Relaxed point defects in Sc4C3 (I-43d)

Each is one defect in a periodic cell, named by the atoms that it adds and removes. Nearby atoms may have rearranged, and its site needn't be the most stable one. Unless it was free, the lattice is the bulk crystal's, which may come from another functional.

One interstitial Fe atom (C30FeSc40), relaxed in r2SCAN with the lattice free:
71
Lattice="7.2792 7.2273 -0.0808 0.043 -7.1889 -7.2171 3.633 25.2612 3.4888" pbc="T T T"
C 7.343 5.486 -6.328
Sc 2.236 -2.089 -5.794
Sc 5.163 5.834 -5.839
C 2.8 0.117 -5.56
C 4.584 3.681 -5.487
Sc 5.159 1.529 -5.219
Sc 5.155 8.742 -5.157
Sc 2.214 2.24 -5.134
C 7.338 9.099 -4.609
Sc 6.884 18.327 -4.207
Sc 7.62 6.973 -4.058
Sc 6.954 11.24 -4.07
Sc 7.588 14.152 -4.13
Sc 6.953 3.972 -4.022
C 9.108 18.936 -3.802
C 1.845 4.598 -3.681
C 5.454 6.431 -3.691
C 5.444 13.55 -3.704
Sc 3.278 6.935 -3.374
Sc 4.012 11.209 -3.371
Sc 4.017 18.436 -3.352
Sc 3.993 4.019 -3.319
Sc 3.198 14.02 -3.231
C 3.637 9.075 -2.76
C 3.64 1.918 -2.681
C 3.697 16.255 -2.659
Sc 8.816 23.834 -2.356
Sc 8.762 16.664 -2.267
Sc 1.462 2.149 -2.168
Sc 5.793 8.732 -2.245
Sc 5.876 15.904 -2.103
C 6.475 18.045 -1.953
C 8.303 21.673 -2.011
C 6.412 10.871 -1.905
C 8.147 14.516 -1.941
C 0.988 -0.103 -1.732
Sc 5.757 5.838 -1.574
Sc 5.815 13.01 -1.568
Sc 8.726 19.494 -1.638
Sc 5.811 20.231 -1.604
Sc 1.478 5.114 -1.539
C 3.648 12.66 -1.051
C 3.637 19.845 -1.104
C 3.63 5.433 -0.988
Sc 3.303 7.598 -0.459
Sc 3.991 10.534 -0.438
Sc 3.321 14.826 -0.437
Sc 3.984 17.736 -0.449
C 5.512 22.152 -0.32
C 9.169 24.372 -0.196
C 5.473 8.121 -0.128
C 1.831 10.012 -0.058
C 1.804 2.731 -0.035
C 5.493 15.299 -0.041
Sc 7.093 25.104 0.027
Sc 6.945 17.752 0.237
Sc 7.759 22.009 0.175
Sc 6.957 10.536 0.256
Sc 7.678 14.802 0.266
C 7.299 19.879 0.801
Fe 5.682 23.529 0.802
Sc 5.136 20.246 1.303
Sc 9.448 26.775 1.301
Sc 2.175 12.303 1.381
C 2.713 14.469 1.697
C 4.58 18.077 1.7
C 9.996 28.908 1.668
Sc 9.41 23.847 1.969
C 7.178 23.414 2.249
Sc 4.729 22.898 2.558
Sc 7.584 28.512 3.059
